Relaxed structures from a DFT study of C on N's site in AlN (P63mc)

They can include metastable forms and reference structures, such as a clean host or a free molecule. Learned potentials proposed many of the starting structures, and made any amorphous part.

A periodic cell (Al150CN149, charge +1, net moment 2 μB), relaxed in r2SCAN:
300
Lattice="15.5355 0 0 -7.7677 13.4541 0 0 0 14.9367" pbc="T T T"
Al -0.001 1.793 0.003
Al 3.106 1.797 0.003
Al 6.214 1.797 0.003
Al 9.321 1.793 0.003
Al 12.428 1.79 0.002
Al -1.554 4.479 0.003
Al 1.553 4.485 0.002
Al 4.66 4.487 0.001
Al 7.766 4.485 0.002
Al 10.874 4.479 0.003
Al -3.108 7.173 0.005
Al 0.001 7.174 0.004
Al 3.107 7.176 0.002
Al 6.213 7.176 0.002
Al 9.318 7.173 0.005
Al -4.66 9.866 0.007
Al -1.556 9.866 0.007
Al 1.555 9.868 0.004
Al 4.66 9.867 0.002
Al 7.765 9.868 0.004
Al -6.218 12.56 0.006
Al -3.108 12.564 0.009
Al 0.003 12.56 0.006
Al 3.108 12.557 0.002
Al 6.213 12.557 0.002
N -0.001 1.793 1.901
N 3.106 1.795 1.902
N 6.213 1.795 1.902
N 9.321 1.793 1.901
N 12.428 1.791 1.9
N -1.554 4.482 1.901
N 1.553 4.485 1.901
N 4.66 4.486 1.901
N 7.767 4.485 1.901
N 10.874 4.482 1.901
N -3.108 7.176 1.908
N -0.001 7.176 1.903
N 3.106 7.176 1.901
N 6.214 7.176 1.901
N 9.32 7.176 1.903
N -4.659 9.865 1.909
N -1.556 9.865 1.909
N 1.552 9.866 1.903
N 4.66 9.866 1.902
N 7.768 9.866 1.903
N -6.215 12.557 1.904
N -3.108 12.559 1.906
N 0 12.557 1.904
N 3.106 12.556 1.901
N 6.214 12.556 1.901
Al 1.553 0.899 2.49
Al 4.66 0.902 2.492
Al 7.767 0.899 2.49
Al 10.874 0.896 2.49
Al 13.981 0.895 2.49
Al 0.001 3.586 2.489
Al 3.107 3.59 2.49
Al 6.213 3.59 2.49
Al 9.319 3.586 2.489
Al 12.428 3.583 2.489
Al -1.551 6.273 2.486
Al 1.555 6.277 2.491
Al 4.66 6.279 2.49
Al 7.764 6.277 2.491
Al 10.871 6.273 2.486
Al -3.108 8.968 2.494
Al 0.003 8.968 2.489
Al 3.108 8.969 2.491
Al 6.212 8.969 2.491
Al 9.317 8.968 2.489
Al -4.662 11.664 2.49
Al -1.553 11.664 2.489
Al 1.554 11.661 2.491
Al 4.66 11.66 2.49
Al 7.766 11.66 2.491
N 1.554 0.898 4.39
N 4.66 0.9 4.391
N 7.766 0.898 4.39
N 10.874 0.895 4.389
N 13.982 0.895 4.389
N 0.001 3.586 4.389
N 3.107 3.59 4.39
N 6.213 3.59 4.39
N 9.318 3.586 4.388
N 12.428 3.584 4.388
N -1.55 6.272 4.388
N 1.553 6.279 4.391
N 4.66 6.28 4.39
N 7.767 6.279 4.391
N 10.87 6.272 4.388
N -3.108 8.966 4.411
N 0.001 8.968 4.393
N 3.106 8.969 4.391
N 6.214 8.969 4.392
N 9.319 8.968 4.393
N -4.661 11.663 4.393
N -1.554 11.664 4.392
N 1.553 11.659 4.391
N 4.66 11.659 4.391
N 7.768 11.659 4.392
Al -0.001 1.792 4.976
Al 3.106 1.798 4.978
Al 6.214 1.798 4.978
Al 9.321 1.792 4.976
Al 12.428 1.79 4.977
Al -1.553 4.475 4.975
Al 1.553 4.484 4.978
Al 4.66 4.486 4.978
Al 7.766 4.484 4.978
Al 10.873 4.475 4.975
Al -3.108 7.153 4.952
Al 0.002 7.172 4.977
Al 3.107 7.175 4.979
Al 6.212 7.175 4.979
Al 9.318 7.171 4.977
Al -4.672 9.873 4.958
Al -1.543 9.874 4.957
Al 1.557 9.868 4.979
Al 4.66 9.866 4.978
Al 7.763 9.867 4.979
Al -6.219 12.562 4.977
Al -3.108 12.565 4.977
Al 0.004 12.562 4.977
Al 3.108 12.557 4.978
Al 6.212 12.557 4.978
N -0.002 1.791 6.876
N 3.105 1.798 6.879
N 6.214 1.798 6.879
N 9.322 1.791 6.876
N 12.428 1.788 6.878
N -1.554 4.475 6.875
N 1.551 4.486 6.879
N 4.66 4.487 6.879
N 7.768 4.486 6.879
N 10.874 4.474 6.874
N -3.108 7.15 6.866
N -0.005 7.176 6.881
N 3.105 7.176 6.88
N 6.214 7.176 6.88
N 9.324 7.175 6.881
N -4.665 9.873 6.882
N -1.549 9.874 6.88
N 1.551 9.867 6.882
N 4.66 9.866 6.88
N 7.77 9.866 6.882
N -6.216 12.559 6.878
N -3.108 12.563 6.88
N 0.001 12.56 6.877
N 3.107 12.555 6.879
N 6.214 12.555 6.879
Al -3.106 8.953 7.305
Al 1.552 0.903 7.465
Al 4.66 0.909 7.467
Al 7.768 0.903 7.465
Al 10.874 0.895 7.467
Al 13.982 0.895 7.467
Al 0.002 3.582 7.465
Al 3.106 3.592 7.467
Al 6.213 3.592 7.467
Al 9.318 3.582 7.465
Al 12.427 3.578 7.466
Al -1.545 6.259 7.463
Al 1.555 6.278 7.468
Al 4.66 6.28 7.468
Al 7.764 6.277 7.468
Al 10.863 6.258 7.463
Al 0.006 8.966 7.464
Al 3.108 8.969 7.465
Al 6.212 8.968 7.465
Al 9.314 8.965 7.464
Al -4.662 11.681 7.465
Al -1.552 11.682 7.465
Al 1.554 11.663 7.467
Al 4.66 11.66 7.467
Al 7.766 11.663 7.467
N 1.552 0.91 9.366
N 4.66 0.914 9.368
N 7.769 0.911 9.366
N 10.873 0.894 9.368
N 13.983 0.894 9.368
N 0.006 3.58 9.365
N 3.106 3.597 9.368
N 6.213 3.596 9.367
N 9.312 3.579 9.365
N 12.427 3.576 9.369
N -1.538 6.237 9.362
N 10.853 6.233 9.362
N 1.548 6.285 9.369
N 4.659 6.283 9.368
N 7.77 6.284 9.369
C -3.101 8.917 9.416
N -0.013 8.977 9.368
N 3.104 8.97 9.367
N 6.215 8.969 9.367
N 9.332 8.975 9.369
N -4.671 11.707 9.365
N -1.542 11.712 9.365
N 1.551 11.663 9.37
N 4.66 11.658 9.368
N 7.77 11.662 9.37
Al -0.002 1.793 9.96
Al 3.105 1.807 9.958
Al 6.215 1.807 9.958
Al 9.322 1.793 9.96
Al 12.428 1.783 9.959
Al 10.863 4.449 9.961
Al -1.545 4.45 9.961
Al 1.552 4.487 9.958
Al 4.659 4.49 9.958
Al 7.766 4.486 9.958
Al -3.113 7.031 9.97
Al -0.007 7.169 9.962
Al 3.106 7.175 9.959
Al 6.213 7.175 9.959
Al 9.325 7.167 9.962
Al 1.566 9.875 9.963
Al 4.66 9.868 9.959
Al 7.753 9.874 9.963
Al -4.745 9.97 9.996
Al -1.474 9.975 9.993
Al -6.232 12.588 9.963
Al -3.107 12.589 9.963
Al 0.017 12.589 9.963
Al 3.11 12.558 9.959
Al 6.211 12.557 9.959
N -0.001 1.792 11.859
N 3.105 1.798 11.858
N 6.215 1.798 11.858
N 9.321 1.792 11.859
N 12.428 1.789 11.858
N -1.554 4.478 11.86
N 1.551 4.486 11.858
N 4.66 4.488 11.858
N 7.769 4.486 11.858
N 10.873 4.478 11.86
N -3.109 7.159 11.865
N -0.005 7.176 11.859
N 3.105 7.177 11.858
N 6.214 7.177 11.858
N 9.324 7.176 11.859
N -4.662 9.876 11.867
N -1.553 9.878 11.867
N 1.55 9.867 11.858
N 4.66 9.866 11.857
N 7.77 9.866 11.858
N -6.214 12.56 11.861
N -3.108 12.565 11.86
N 0 12.561 11.861
N 3.106 12.555 11.858
N 6.214 12.555 11.858
Al 3.106 3.592 12.449
Al 6.213 3.592 12.449
Al 1.555 6.278 12.449
Al 4.66 6.28 12.449
Al 7.764 6.277 12.449
Al -3.107 8.961 12.445
Al 4.66 11.66 12.45
Al 1.553 0.903 12.453
Al 4.66 0.91 12.451
Al 7.767 0.904 12.453
Al 10.874 0.895 12.45
Al 13.981 0.895 12.45
Al 0.002 3.584 12.452
Al 9.317 3.584 12.452
Al 12.428 3.58 12.452
Al -1.545 6.266 12.458
Al 10.864 6.265 12.459
Al 0.008 8.963 12.457
Al 3.108 8.969 12.45
Al 6.212 8.969 12.45
Al 9.311 8.962 12.458
Al -4.659 11.683 12.465
Al -1.555 11.683 12.465
Al 1.554 11.663 12.453
Al 7.766 11.662 12.453
N 4.66 0.899 14.35
N 10.874 0.896 14.349
N 13.982 0.895 14.349
N 0 3.587 14.349
N 3.106 3.59 14.348
N 6.213 3.59 14.348
N 9.32 3.587 14.349
N 12.428 3.585 14.349
N 1.552 6.28 14.347
N 4.66 6.281 14.348
N 7.768 6.28 14.348
N -3.108 8.967 14.343
N 3.105 8.97 14.348
N 6.215 8.97 14.348
N 1.552 11.66 14.35
N 4.66 11.659 14.348
N 7.768 11.66 14.35
N 1.554 0.897 14.35
N 7.766 0.897 14.35
N -1.555 6.277 14.353
N 10.874 6.277 14.353
N -0.003 8.97 14.351
N 9.324 8.97 14.351
N -4.66 11.661 14.356
N -1.555 11.661 14.356

A periodic cell (Al150CN149, net moment 1 μB), relaxed in r2SCAN:
300
Lattice="15.5355 0 0 -7.7677 13.4541 0 0 0 14.9367" pbc="T T T"
Al -0.002 1.795 0.003
Al 3.106 1.796 0.003
Al 6.212 1.795 0.001
Al 9.32 1.794 0.001
Al 12.427 1.794 0.001
Al 1.552 4.486 0
Al 4.659 4.485 0.001
Al 7.765 4.485 0.001
Al 10.873 4.485 0
Al 3.105 7.176 0
Al 6.212 7.175 0.003
Al 9.317 7.175 0.004
Al 4.658 9.867 0.003
Al 7.763 9.867 0.008
Al -6.218 12.56 0.008
Al -3.108 12.561 0.004
Al -0.001 12.558 0
Al 3.106 12.558 0.001
Al 6.212 12.558 0.004
N 0 1.793 1.903
N 3.107 1.794 1.903
N 6.213 1.794 1.901
N 9.321 1.794 1.9
N 12.428 1.793 1.901
N -1.554 4.484 1.898
N 1.553 4.485 1.9
N 4.66 4.485 1.901
N 7.766 4.485 1.901
N 10.874 4.484 1.899
N -3.107 7.176 1.898
N 0 7.175 1.896
N 3.107 7.175 1.9
N 6.214 7.175 1.903
N 9.32 7.175 1.904
N -4.659 9.865 1.899
N -1.554 9.866 1.898
N 1.554 9.866 1.898
N 4.661 9.866 1.902
N 7.767 9.866 1.907
N -6.215 12.557 1.907
N -3.107 12.558 1.904
N 0 12.558 1.899
N 3.107 12.557 1.9
N 6.214 12.557 1.903
Al 1.554 0.897 2.493
Al 4.66 0.898 2.492
Al 7.767 0.898 2.489
Al 10.874 0.897 2.489
Al 13.981 0.897 2.491
Al 0 3.587 2.489
Al 3.107 3.588 2.491
Al 6.213 3.588 2.491
Al 9.32 3.588 2.489
Al 12.428 3.587 2.487
Al -1.552 6.277 2.484
Al 1.554 6.278 2.488
Al 4.66 6.278 2.491
Al 7.767 6.278 2.492
Al 10.874 6.277 2.487
Al -3.107 8.969 2.488
Al 0.001 8.969 2.484
Al 3.107 8.969 2.489
Al 6.214 8.969 2.493
Al 9.323 8.97 2.491
Al -4.66 11.658 2.491
Al -1.553 11.661 2.487
Al 1.554 11.66 2.487
Al 4.66 11.66 2.491
Al 7.767 11.66 2.494
N 1.555 0.894 4.392
N 4.661 0.896 4.392
N 7.768 0.898 4.388
N 10.875 0.896 4.389
N 13.983 0.896 4.39
N 0.002 3.585 4.388
N 3.108 3.587 4.391
N 6.214 3.588 4.391
N 9.32 3.587 4.388
N 12.429 3.586 4.387
N -1.549 6.274 4.384
N 1.555 6.277 4.389
N 4.661 6.278 4.391
N 7.769 6.279 4.392
N 10.874 6.276 4.387
N -3.102 8.966 4.394
N 0.006 8.967 4.384
N 3.11 8.968 4.388
N 6.217 8.969 4.392
N 9.327 8.97 4.395
N -4.658 11.655 4.395
N -1.552 11.662 4.387
N 1.556 11.66 4.387
N 4.662 11.66 4.39
N 7.769 11.659 4.393
Al 0.001 1.791 4.979
Al 3.107 1.793 4.981
Al 6.214 1.794 4.98
Al 9.322 1.793 4.977
Al 12.429 1.792 4.978
Al -1.552 4.48 4.976
Al 1.554 4.484 4.979
Al 4.661 4.484 4.98
Al 7.768 4.484 4.98
Al 10.875 4.48 4.976
Al -3.104 7.164 4.966
Al 0.002 7.174 4.976
Al 3.108 7.175 4.979
Al 6.215 7.175 4.981
Al 9.322 7.175 4.982
Al -4.655 9.863 4.982
Al -1.542 9.869 4.966
Al 1.559 9.867 4.976
Al 4.663 9.866 4.979
Al 7.77 9.866 4.983
Al -6.213 12.555 4.983
Al -3.106 12.556 4.982
Al 0.004 12.559 4.976
Al 3.109 12.557 4.978
Al 6.215 12.556 4.981
N 0.001 1.79 6.878
N 3.107 1.793 6.881
N 6.214 1.794 6.88
N 9.323 1.793 6.876
N 12.429 1.791 6.878
N -1.551 4.475 6.874
N 1.554 4.484 6.879
N 4.66 4.485 6.88
N 7.768 4.484 6.88
N 10.874 4.477 6.873
N -3.102 7.153 6.867
N 0.001 7.175 6.878
N 3.108 7.176 6.879
N 6.215 7.175 6.881
N 9.323 7.176 6.882
N -4.643 9.856 6.9
N -1.531 9.873 6.867
N 1.563 9.869 6.874
N 4.665 9.867 6.878
N 7.773 9.866 6.882
N -6.211 12.552 6.882
N -3.107 12.556 6.882
N 0.007 12.561 6.873
N 3.11 12.558 6.878
N 6.216 12.556 6.881
Al -3.065 8.945 7.418
Al 1.554 0.894 7.47
Al 4.661 0.897 7.472
Al 7.77 0.899 7.467
Al 10.875 0.896 7.468
Al 13.983 0.895 7.469
Al 0.002 3.582 7.468
Al 3.107 3.587 7.47
Al 6.213 3.588 7.47
Al 9.32 3.584 7.467
Al 12.428 3.583 7.467
Al -1.545 6.264 7.468
Al 1.555 6.277 7.469
Al 4.661 6.278 7.47
Al 7.767 6.278 7.472
Al 10.869 6.267 7.466
Al 0.017 8.969 7.467
Al 3.113 8.97 7.468
Al 6.216 8.97 7.47
Al 9.323 8.966 7.486
Al -4.657 11.66 7.486
Al -1.546 11.671 7.466
Al 1.557 11.662 7.467
Al 4.662 11.66 7.469
Al 7.769 11.659 7.473
N 1.548 0.906 9.37
N 4.658 0.902 9.371
N 7.771 0.908 9.367
N 10.874 0.897 9.369
N 13.98 0.897 9.37
N 0.002 3.582 9.367
N 3.105 3.59 9.37
N 6.211 3.589 9.369
N 9.313 3.579 9.367
N 12.426 3.58 9.368
N -1.545 6.248 9.363
N 10.845 6.237 9.36
N 1.551 6.28 9.369
N 4.658 6.279 9.37
N 7.762 6.278 9.371
C -3.129 8.981 9.44
N 0.031 8.977 9.363
N 3.113 8.97 9.367
N 6.203 8.969 9.37
N 9.284 8.975 9.38
N -4.684 11.689 9.38
N -1.532 11.706 9.36
N 1.559 11.666 9.368
N 4.66 11.661 9.37
N 7.76 11.664 9.374
Al -3.129 7.103 9.936
Al -1.502 9.921 9.935
Al -0.003 1.795 9.96
Al 3.104 1.796 9.959
Al 6.213 1.796 9.958
Al 9.321 1.794 9.96
Al 12.427 1.79 9.959
Al -1.55 4.468 9.959
Al 1.551 4.486 9.957
Al 4.658 4.486 9.959
Al 7.765 4.484 9.958
Al 10.864 4.463 9.959
Al -0.008 7.18 9.952
Al 3.104 7.176 9.957
Al 6.21 7.176 9.959
Al 9.318 7.177 9.959
Al -4.724 9.903 10.004
Al 1.57 9.872 9.959
Al 4.658 9.868 9.96
Al 7.746 9.871 9.966
Al -6.229 12.574 9.966
Al -3.111 12.559 9.959
Al 0.013 12.577 9.959
Al 3.109 12.56 9.959
Al 6.209 12.56 9.962
N -0.004 1.796 11.861
N 3.104 1.796 11.86
N 6.213 1.795 11.859
N 9.32 1.794 11.86
N 12.426 1.794 11.86
N -1.556 4.482 11.859
N 1.551 4.486 11.858
N 4.658 4.486 11.859
N 7.765 4.485 11.859
N 10.871 4.481 11.86
N -3.113 7.167 11.851
N -0.004 7.177 11.854
N 3.104 7.177 11.858
N 6.21 7.177 11.86
N 9.316 7.178 11.861
N -4.692 9.884 11.901
N -1.55 9.875 11.851
N 1.555 9.869 11.859
N 4.656 9.868 11.861
N 7.755 9.87 11.867
N -6.224 12.566 11.867
N -3.112 12.56 11.861
N 0.001 12.562 11.86
N 3.106 12.559 11.86
N 6.21 12.56 11.862
Al 4.658 0.9 12.448
Al 10.873 0.898 12.449
Al -0.002 3.589 12.449
Al 3.105 3.59 12.448
Al 6.212 3.589 12.448
Al 12.426 3.587 12.449
Al -1.554 6.278 12.442
Al 1.55 6.28 12.444
Al 4.657 6.279 12.448
Al 7.763 6.279 12.448
Al 10.866 6.276 12.447
Al -3.118 8.975 12.418
Al 0 8.97 12.442
Al 3.105 8.97 12.449
Al -1.557 11.669 12.447
Al 1.553 11.663 12.449
Al 1.549 0.903 12.453
Al 7.766 0.9 12.45
Al 13.979 0.898 12.45
Al 9.317 3.587 12.45
Al 6.207 8.97 12.453
Al 9.303 8.97 12.463
Al -4.67 11.675 12.463
Al 4.658 11.661 12.45
Al 7.762 11.663 12.454
N 4.659 0.899 14.349
N 7.766 0.899 14.349
N 10.873 0.898 14.349
N -0.001 3.589 14.349
N 3.105 3.589 14.349
N 6.212 3.589 14.348
N 9.319 3.588 14.35
N 12.426 3.588 14.348
N -1.556 6.279 14.344
N 1.552 6.279 14.345
N 4.658 6.279 14.349
N 7.765 6.278 14.349
N 10.872 6.279 14.347
N -3.109 8.97 14.333
N -0.002 8.971 14.343
N 3.105 8.97 14.349
N -1.556 11.662 14.347
N 1.552 11.662 14.348
N 1.551 0.9 14.353
N 13.98 0.898 14.35
N 6.21 8.97 14.353
N 9.313 8.968 14.36
N -4.664 11.668 14.36
N 4.659 11.661 14.35
N 7.765 11.661 14.355
Al -1.555 4.485 14.935
Al -3.109 7.179 14.93
Al -0.002 7.176 14.932
Al -4.662 9.867 14.93
Al -1.558 9.866 14.93
Al 1.552 9.867 14.935

A periodic cell (Al150CN149, charge -1), relaxed in r2SCAN:
300
Lattice="15.5355 0 0 -7.7677 13.4541 0 0 0 14.9367" pbc="T T T"
Al 0 1.795 0.004
Al 3.106 1.798 0.001
Al 6.212 1.798 0.001
Al 9.319 1.795 0.004
Al 12.427 1.794 0.003
Al -1.553 4.485 0.004
Al 1.557 4.487 0
Al 7.762 4.487 0
Al 10.872 4.485 0.004
Al -3.108 7.175 0.002
Al 0.003 7.174 0.001
Al 9.316 7.174 0.001
Al -4.663 9.866 0.002
Al -1.554 9.866 0.002
Al 1.555 9.864 0.001
Al 4.659 9.861 0
Al 7.763 9.864 0.001
Al -6.216 12.558 0.002
Al -3.108 12.559 0.002
Al -0.001 12.558 0.002
Al 3.106 12.556 0.003
Al 6.212 12.556 0.004
N -0.001 1.794 1.903
N 3.105 1.792 1.898
N 6.214 1.792 1.898
N 9.32 1.794 1.903
N 12.427 1.794 1.903
N -1.555 4.485 1.903
N 1.555 4.486 1.9
N 4.659 4.47 1.867
N 7.764 4.486 1.899
N 10.873 4.485 1.903
N -3.108 7.176 1.901
N -0.004 7.176 1.898
N 3.093 7.183 1.867
N 6.226 7.183 1.867
N 9.322 7.176 1.898
N -4.661 9.867 1.901
N -1.556 9.867 1.901
N 1.551 9.868 1.898
N 4.659 9.864 1.899
N 7.768 9.868 1.898
N -6.215 12.557 1.901
N -3.108 12.557 1.901
N -0.002 12.557 1.901
N 3.106 12.557 1.903
N 6.212 12.557 1.903
Al 1.554 0.898 2.492
Al 4.659 0.9 2.491
Al 7.764 0.898 2.492
Al 10.873 0.897 2.493
Al 13.981 0.897 2.493
Al 0.005 3.591 2.494
Al 3.116 3.593 2.497
Al 6.203 3.593 2.497
Al 9.314 3.591 2.494
Al 12.427 3.589 2.493
Al -1.553 6.28 2.492
Al 1.562 6.285 2.497
Al 4.659 6.279 2.513
Al 7.756 6.285 2.497
Al 10.871 6.28 2.492
Al -3.108 8.969 2.491
Al 0.001 8.968 2.491
Al 3.105 8.958 2.497
Al 6.213 8.958 2.497
Al 9.318 8.968 2.491
Al -4.662 11.661 2.491
Al -1.555 11.661 2.491
Al 1.552 11.658 2.492
Al 4.659 11.653 2.494
Al 7.767 11.658 2.492
N 1.549 0.889 4.391
N 4.659 0.888 4.392
N 7.77 0.889 4.391
N 10.874 0.897 4.392
N 13.98 0.897 4.392
N -0.001 3.588 4.393
N 3.094 3.554 4.392
N 6.225 3.554 4.392
N 9.32 3.588 4.393
N 12.427 3.588 4.392
N -1.564 6.28 4.391
N 1.516 6.285 4.392
C 4.659 6.279 4.42
N 7.802 6.285 4.392
N 10.882 6.28 4.391
N -3.108 8.971 4.392
N -0.01 8.974 4.392
N 3.082 8.997 4.392
N 6.236 8.997 4.392
N 9.328 8.974 4.392
N -4.661 11.66 4.392
N -1.556 11.66 4.392
N 1.547 11.667 4.391
N 4.659 11.661 4.393
N 7.771 11.668 4.391
Al 0.001 1.795 4.979
Al 3.103 1.785 4.982
Al 6.216 1.785 4.982
Al 9.318 1.795 4.979
Al 12.427 1.794 4.98
Al -1.553 4.486 4.979
Al 1.566 4.493 4.975
Al 4.659 4.48 4.987
Al 7.753 4.493 4.975
Al 10.871 4.486 4.979
Al -3.108 7.176 4.981
Al -0.011 7.178 4.982
Al 3.102 7.178 4.987
Al 6.217 7.178 4.987
Al 9.329 7.178 4.982
Al -4.66 9.868 4.981
Al -1.557 9.868 4.981
Al 1.546 9.874 4.982
Al 4.659 9.851 4.975
Al 7.773 9.874 4.982
Al -6.215 12.557 4.981
Al -3.108 12.555 4.981
Al -0.002 12.557 4.981
Al 3.106 12.555 4.979
Al 6.213 12.555 4.979
N -0.002 1.793 6.881
N 3.103 1.783 6.885
N 6.216 1.783 6.885
N 9.321 1.793 6.881
N 12.427 1.794 6.881
N 4.659 4.448 6.911
N -1.556 4.485 6.881
N 1.552 4.484 6.882
N 7.767 4.484 6.882
N 10.875 4.485 6.881
N -3.108 7.177 6.883
N -0.013 7.178 6.885
N 3.074 7.194 6.911
N 6.244 7.194 6.911
N 9.331 7.178 6.885
N -4.659 9.868 6.883
N -1.557 9.868 6.883
N 1.544 9.875 6.885
N 4.659 9.867 6.882
N 7.774 9.875 6.885
N -6.214 12.557 6.883
N -3.108 12.554 6.883
N -0.003 12.557 6.883
N 3.105 12.558 6.881
N 6.214 12.558 6.881
Al 4.659 6.279 7.398
Al 1.551 0.895 7.471
Al 4.659 0.896 7.47
Al 7.767 0.895 7.471
Al 10.873 0.897 7.468
Al 13.981 0.897 7.468
Al 0.001 3.589 7.465
Al 3.105 3.581 7.471
Al 6.214 3.581 7.471
Al 9.318 3.589 7.465
Al 12.427 3.588 7.468
Al -1.557 6.279 7.471
Al 1.546 6.281 7.471
Al 7.773 6.281 7.471
Al 10.876 6.279 7.471
Al -3.108 8.97 7.471
Al -0.002 8.97 7.47
Al 3.101 8.974 7.471
Al 6.218 8.974 7.471
Al 9.321 8.97 7.47
Al -4.662 11.66 7.471
Al -1.555 11.66 7.471
Al 1.551 11.662 7.471
Al 4.659 11.658 7.465
Al 7.768 11.662 7.471
N 4.659 6.279 9.34
N 1.55 0.895 9.372
N 4.659 0.895 9.371
N 7.769 0.895 9.372
N 10.874 0.898 9.37
N 13.98 0.898 9.37
N -0.005 3.586 9.368
N 3.098 3.582 9.374
N 6.22 3.582 9.374
N 9.324 3.586 9.368
N 12.427 3.587 9.37
N -1.558 6.278 9.372
N 1.543 6.275 9.374
N 7.775 6.275 9.374
N 10.876 6.278 9.372
N -3.108 8.97 9.372
N -0.003 8.971 9.371
N 3.104 8.979 9.374
N 6.214 8.979 9.374
N 9.322 8.971 9.371
N -4.662 11.66 9.372
N -1.555 11.66 9.372
N 1.552 11.663 9.372
N 4.659 11.665 9.368
N 7.767 11.663 9.372
Al 4.659 4.49 9.934
Al 3.11 7.173 9.934
Al 6.208 7.173 9.934
Al -0.002 1.794 9.958
Al 3.105 1.793 9.958
Al 6.214 1.793 9.958
Al 9.321 1.794 9.958
Al 12.427 1.794 9.959
Al -1.555 4.484 9.958
Al 1.55 4.483 9.956
Al 7.769 4.483 9.956
Al 10.874 4.484 9.958
Al -3.108 7.175 9.96
Al -0.003 7.175 9.958
Al 9.321 7.175 9.958
Al -4.662 9.866 9.96
Al -1.555 9.866 9.96
Al 1.552 9.868 9.958
Al 4.659 9.869 9.956
Al 7.767 9.868 9.958
Al -6.216 12.558 9.961
Al -3.108 12.557 9.96
Al -0.001 12.558 9.96
Al 3.106 12.558 9.958
Al 6.212 12.558 9.958
N 4.659 4.484 11.842
N 3.105 7.176 11.842
N 6.214 7.176 11.842
N -0.002 1.794 11.859
N 3.105 1.791 11.857
N 6.213 1.791 11.857
N 9.321 1.794 11.859
N 12.427 1.794 11.86
N -1.555 4.484 11.859
N 1.549 4.483 11.854
N 7.77 4.483 11.854
N 10.874 4.484 11.859
N -3.108 7.176 11.86
N -0.005 7.177 11.857
N 9.323 7.177 11.857
N -4.661 9.867 11.86
N -1.556 9.867 11.86
N 1.549 9.869 11.857
N 4.659 9.87 11.854
N 7.769 9.869 11.857
N -6.215 12.557 11.86
N -3.108 12.556 11.86
N -0.002 12.557 11.86
N 3.106 12.558 11.859
N 6.213 12.558 11.859
Al 1.553 0.898 12.449
Al 4.659 0.897 12.448
Al 7.766 0.898 12.449
Al 10.873 0.897 12.45
Al 13.981 0.897 12.45
Al 0 3.589 12.449
Al 3.107 3.589 12.437
Al 6.212 3.589 12.437
Al 9.319 3.589 12.449
Al 12.427 3.588 12.45
Al -1.554 6.279 12.449
Al 1.554 6.279 12.437
Al 4.659 6.279 12.431
Al 7.765 6.279 12.437
Al 10.873 6.279 12.449
Al -3.108 8.969 12.45
Al -0.001 8.969 12.448
Al 3.106 8.968 12.437
Al 6.212 8.968 12.437
Al 9.32 8.969 12.448
Al -4.662 11.66 12.45
Al -1.555 11.66 12.45
Al 1.553 11.66 12.449
Al 4.659 11.659 12.449
Al 7.766 11.66 12.449
N 1.552 0.897 14.348
N 4.659 0.897 14.346
N 7.767 0.897 14.348
N 10.874 0.897 14.35
N 13.981 0.897 14.35
N -0.001 3.588 14.349
N 3.103 3.586 14.334
N 6.216 3.586 14.334
N 9.32 3.588 14.349
N 12.427 3.588 14.35
N -1.555 6.278 14.348
N 1.549 6.277 14.334
N 4.659 6.279 14.326
N 7.769 6.277 14.334
N 10.874 6.278 14.348
N -3.108 8.97 14.349
N -0.002 8.97 14.346
N 3.106 8.973 14.334
N 6.213 8.973 14.334
N 9.32 8.97 14.346
N -4.662 11.66 14.349
N -1.555 11.66 14.349
N 1.552 11.661 14.348
N 4.659 11.661 14.349
N 7.766 11.661 14.348
Al 4.659 4.485 14.926
Al 3.106 7.175 14.926
Al 6.212 7.175 14.926
